Relaxed structures from a DFT study of C on N's site next to C on Si's site in Si3N4 (P63/m)

They can include metastable forms, forms that only their symmetry keeps from distorting, and reference structures, such as a clean host or a free molecule. Many lattices were held, and may come from another functional. Learned potentials proposed many of the starting structures, and made any amorphous part.

A supercell with the defect (2 C, 47 N and 35 Si atoms, charge -1), relaxed in r2SCAN:
84
Lattice="3.8027 -6.5865 -5.8122 3.8027 6.5865 -5.8122 7.6055 0 5.8122" pbc="T T T"
N 9.989 -0.211 -9.456
N 6.235 -1.994 -9.445
N 6.613 2.151 -9.442
Si 5.406 -1.524 -7.99
Si 10.039 -1.154 -7.992
N 5.289 0.184 -7.976
Si 7.397 2.667 -8.001
Si 5.198 1.157 -6.558
Si 7.818 -2.682 -6.544
N 6.229 -1.996 -6.532
N 9.995 -0.213 -6.529
Si 9.819 1.52 -6.509
N 6.581 2.209 -6.542
N 4.821 4.418 -5.166
N 5.184 -4.616 -5.09
Si 3.59 -3.92 -5.071
N 3.793 -2.194 -5.08
N 8.617 -2.211 -5.075
N 11.408 -2.196 -5.081
Si 5.395 -1.519 -5.09
Si 13.007 -1.521 -5.08
Si 10.008 -1.17 -5.068
N 5.228 0.21 -5.094
N 12.882 0.187 -5.092
N 8.968 1.958 -5.075
Si 7.409 2.683 -5.086
N 7.623 4.402 -5.077
Si 6.231 5.428 -5.106
N 3.819 2.214 -3.653
Si 4.03 3.926 -3.677
Si 6.011 -5.07 -3.627
N 7.599 -4.391 -3.62
N 10.389 -4.412 -3.632
Si 7.816 -2.677 -3.588
N 6.23 -1.967 -3.631
N 9.886 -0.268 -3.616
N 2.461 -0.155 -3.634
Si 5.193 1.165 -3.644
Si 12.762 1.161 -3.628
Si 9.874 1.499 -3.627
N 11.402 2.041 -3.625
N 6.583 2.196 -3.636
N 5.188 -4.615 -2.166
Si 11.192 -3.905 -2.176
N 3.791 -2.192 -2.184
N 11.41 -2.193 -2.175
Si 5.387 -1.511 -2.188
Si 10.004 -1.171 -2.162
Si 2.423 -1.136 -2.221
N 5.217 0.215 -2.19
N 8.971 1.957 -2.182
Si 7.411 2.679 -2.186
N 4.825 4.416 -2.195
N 7.623 4.398 -2.19
Si 9.226 5.082 -2.162
N 8.612 -2.205 -2.091
Si 11.596 3.919 -0.845
Si 8.982 -5.425 -0.698
N 7.605 -4.378 -0.685
N 10.385 -4.393 -0.719
N 6.218 -1.952 -0.746
N 2.39 -0.21 -0.75
N 9.998 -0.212 -0.71
Si 5.184 1.166 -0.736
Si 2.208 1.519 -0.735
Si 9.824 1.524 -0.747
N 3.798 2.192 -0.75
N 6.585 2.187 -0.731
N 11.421 2.201 -0.748
N 10.025 4.602 -0.712
Si 7.781 -2.666 -0.603
Si 5.42 -1.5 0.716
N 5.183 0.23 0.715
N 8.984 1.974 0.717
Si 7.396 2.677 0.724
Si 10.03 -1.134 0.761
N 8.535 -2.054 0.919
C 7.794 -2.026 2.18
C 6.433 -1.859 2.18
Si 5.179 1.155 2.187
Si 9.831 1.556 2.17
N 8.537 -2.056 3.44
N 8.977 1.974 3.626
N 5.184 0.227 3.653

A supercell with the defect (2 C, 47 N and 35 Si atoms, charge -1), relaxed in HSE06:
84
Lattice="3.8027 -6.5865 -5.8122 3.8027 6.5865 -5.8122 7.6055 0 5.8122" pbc="T T T"
N 9.991 -0.21 -9.456
N 6.235 -1.995 -9.446
N 6.614 2.148 -9.442
Si 5.406 -1.526 -7.991
Si 10.041 -1.154 -7.993
N 5.286 0.181 -7.976
Si 7.397 2.666 -8.001
Si 5.196 1.155 -6.558
Si 7.819 -2.683 -6.543
N 6.229 -1.996 -6.533
N 9.996 -0.213 -6.529
Si 9.82 1.521 -6.507
N 6.58 2.206 -6.543
N 4.821 4.419 -5.167
N 5.185 -4.615 -5.088
Si 3.589 -3.921 -5.071
N 3.791 -2.195 -5.08
N 8.617 -2.21 -5.074
N 11.408 -2.197 -5.082
Si 5.393 -1.522 -5.091
Si 13.007 -1.523 -5.08
Si 10.009 -1.171 -5.069
N 5.226 0.208 -5.093
N 12.879 0.185 -5.091
N 8.968 1.957 -5.073
Si 7.408 2.682 -5.087
N 7.624 4.402 -5.078
Si 6.232 5.429 -5.107
N 3.82 2.215 -3.653
Si 4.032 3.927 -3.678
Si 6.011 -5.069 -3.625
N 7.6 -4.391 -3.619
N 10.389 -4.412 -3.632
Si 7.817 -2.677 -3.586
N 6.229 -1.968 -3.632
N 9.886 -0.271 -3.616
N 2.461 -0.153 -3.635
Si 5.191 1.163 -3.644
Si 12.76 1.158 -3.627
Si 9.873 1.497 -3.626
N 11.401 2.037 -3.624
N 6.582 2.195 -3.637
N 5.188 -4.615 -2.165
Si 11.192 -3.905 -2.176
N 3.788 -2.193 -2.185
N 11.41 -2.194 -2.175
Si 5.385 -1.513 -2.189
Si 10.005 -1.172 -2.161
Si 2.423 -1.134 -2.222
N 5.215 0.214 -2.189
N 8.971 1.957 -2.182
Si 7.41 2.679 -2.187
N 4.826 4.416 -2.195
N 7.624 4.398 -2.191
Si 9.226 5.082 -2.162
N 8.612 -2.204 -2.089
N 2.391 -0.209 -0.751
Si 11.597 3.921 -0.848
Si 8.98 -5.426 -0.697
N 7.605 -4.377 -0.682
N 10.385 -4.395 -0.719
N 6.217 -1.953 -0.748
N 9.999 -0.211 -0.71
Si 5.183 1.165 -0.735
Si 2.209 1.52 -0.734
Si 9.825 1.526 -0.747
N 3.798 2.192 -0.75
N 6.584 2.187 -0.733
N 11.422 2.203 -0.748
N 10.025 4.602 -0.713
Si 7.781 -2.664 -0.6
Si 5.42 -1.5 0.714
N 5.185 0.229 0.716
N 8.985 1.975 0.718
Si 7.396 2.677 0.723
Si 10.03 -1.132 0.761
N 8.531 -2.048 0.924
C 7.797 -2.017 2.179
C 6.439 -1.855 2.18
Si 5.178 1.155 2.188
Si 9.832 1.559 2.171
N 8.533 -2.049 3.435
N 8.978 1.975 3.627
N 5.184 0.227 3.654

A supercell with the defect (2 C, 47 N and 35 Si atoms, charge -1), relaxed in PBEsol:
84
Lattice="3.8027 -6.5865 -5.8122 3.8027 6.5865 -5.8122 7.6055 0 5.8122" pbc="T T T"
N 9.992 -0.198 -9.457
N 6.245 -2.005 -9.445
N 6.606 2.142 -9.442
Si 5.412 -1.538 -7.992
Si 10.049 -1.141 -7.993
N 5.279 0.174 -7.981
Si 7.384 2.667 -8
Si 5.187 1.143 -6.558
Si 7.835 -2.684 -6.544
N 6.238 -2.006 -6.533
N 9.999 -0.198 -6.529
Si 9.815 1.536 -6.509
N 6.567 2.205 -6.541
N 4.835 4.419 -5.17
N 5.178 -4.604 -5.091
Si 3.577 -3.92 -5.071
N 3.792 -2.196 -5.081
N 8.632 -2.205 -5.073
N 11.408 -2.194 -5.081
Si 5.4 -1.536 -5.091
Si 13.013 -1.534 -5.079
Si 10.019 -1.154 -5.069
N 5.223 0.195 -5.095
N 12.872 0.177 -5.088
N 8.962 1.972 -5.072
Si 7.392 2.686 -5.085
N 7.622 4.402 -5.076
Si 6.24 5.441 -5.107
N 3.819 2.213 -3.653
Si 4.048 3.924 -3.68
Si 6.007 -5.055 -3.627
N 7.602 -4.391 -3.621
N 10.375 -4.414 -3.632
Si 7.834 -2.678 -3.586
N 6.238 -1.979 -3.632
N 9.896 -0.245 -3.616
N 2.465 -0.143 -3.634
Si 5.181 1.149 -3.644
Si 12.752 1.157 -3.628
Si 9.875 1.525 -3.627
N 11.411 2.083 -3.626
N 6.567 2.193 -3.636
N 5.182 -4.604 -2.166
Si 11.176 -3.901 -2.176
N 3.789 -2.195 -2.181
N 11.41 -2.191 -2.176
Si 5.392 -1.528 -2.187
Si 10.015 -1.156 -2.162
Si 2.429 -1.129 -2.221
N 5.212 0.2 -2.189
N 8.965 1.971 -2.184
Si 7.394 2.681 -2.187
N 4.838 4.419 -2.196
N 7.623 4.398 -2.19
Si 9.234 5.064 -2.167
N 8.627 -2.201 -2.088
N 2.39 -0.199 -0.752
N 3.799 2.192 -0.751
Si 11.614 3.917 -0.849
Si 8.972 -5.438 -0.699
N 7.606 -4.377 -0.687
N 10.371 -4.396 -0.719
N 6.228 -1.963 -0.745
N 9.999 -0.199 -0.707
Si 5.175 1.15 -0.735
Si 2.203 1.533 -0.736
Si 9.817 1.539 -0.746
N 6.571 2.184 -0.732
N 11.42 2.2 -0.745
N 10.035 4.592 -0.711
Si 7.799 -2.666 -0.599
Si 5.428 -1.519 0.722
N 5.177 0.213 0.716
N 8.973 1.984 0.717
Si 7.38 2.681 0.724
Si 10.037 -1.126 0.763
N 8.545 -2.059 0.928
C 7.811 -2.052 2.18
C 6.443 -1.878 2.181
Si 5.171 1.14 2.187
Si 9.824 1.571 2.17
N 8.547 -2.062 3.432
N 8.967 1.985 3.626
N 5.177 0.212 3.653

A supercell with the defect (2 C, 47 N and 35 Si atoms, charge -1), relaxed in RPBE:
84
Lattice="3.8027 -6.5865 -5.8122 3.8027 6.5865 -5.8122 7.6055 0 5.8122" pbc="T T T"
N 9.986 -0.2 -9.456
N 6.244 -2.002 -9.445
N 6.607 2.142 -9.442
Si 5.413 -1.535 -7.991
Si 10.046 -1.143 -7.993
N 5.287 0.176 -7.98
Si 7.386 2.666 -8
Si 5.19 1.145 -6.558
Si 7.832 -2.683 -6.544
N 6.238 -2.002 -6.533
N 9.994 -0.201 -6.529
Si 9.814 1.533 -6.508
N 6.57 2.204 -6.541
N 4.83 4.422 -5.169
N 5.177 -4.609 -5.09
Si 3.579 -3.921 -5.071
N 3.793 -2.196 -5.081
N 8.628 -2.205 -5.074
N 11.407 -2.193 -5.081
Si 5.401 -1.533 -5.091
Si 13.013 -1.531 -5.079
Si 10.015 -1.156 -5.069
N 5.229 0.197 -5.095
N 12.879 0.179 -5.088
N 8.962 1.968 -5.072
Si 7.395 2.684 -5.085
N 7.622 4.402 -5.075
Si 6.237 5.439 -5.106
N 3.82 2.214 -3.653
Si 4.045 3.926 -3.679
Si 6.006 -5.058 -3.627
N 7.601 -4.392 -3.621
N 10.379 -4.418 -3.632
Si 7.832 -2.678 -3.586
N 6.239 -1.974 -3.632
N 9.885 -0.249 -3.616
N 2.466 -0.144 -3.634
Si 5.184 1.151 -3.644
Si 12.752 1.158 -3.628
Si 9.875 1.52 -3.627
N 11.409 2.08 -3.625
N 6.572 2.19 -3.636
N 5.181 -4.608 -2.166
Si 11.179 -3.903 -2.176
N 3.79 -2.195 -2.181
N 11.41 -2.19 -2.177
Si 5.393 -1.525 -2.187
Si 10.011 -1.158 -2.163
Si 2.429 -1.129 -2.22
N 5.218 0.202 -2.189
N 8.965 1.966 -2.185
Si 7.397 2.679 -2.186
N 4.834 4.422 -2.196
N 7.622 4.398 -2.19
Si 9.232 5.067 -2.166
N 8.623 -2.2 -2.089
N 2.387 -0.2 -0.751
N 3.799 2.191 -0.751
Si 11.612 3.919 -0.847
Si 8.975 -5.437 -0.698
N 7.606 -4.378 -0.686
N 10.375 -4.398 -0.719
N 6.228 -1.959 -0.745
N 9.997 -0.201 -0.709
Si 5.177 1.152 -0.735
Si 2.202 1.53 -0.736
Si 9.817 1.537 -0.747
N 6.575 2.181 -0.732
N 11.421 2.2 -0.746
N 10.034 4.595 -0.712
Si 7.797 -2.665 -0.6
Si 5.427 -1.516 0.721
N 5.181 0.216 0.716
N 8.973 1.979 0.717
Si 7.383 2.679 0.724
Si 10.036 -1.126 0.761
N 8.544 -2.056 0.922
C 7.806 -2.04 2.18
C 6.439 -1.871 2.181
Si 5.173 1.142 2.187
Si 9.825 1.569 2.17
N 8.546 -2.058 3.438
N 8.967 1.979 3.625
N 5.181 0.214 3.653
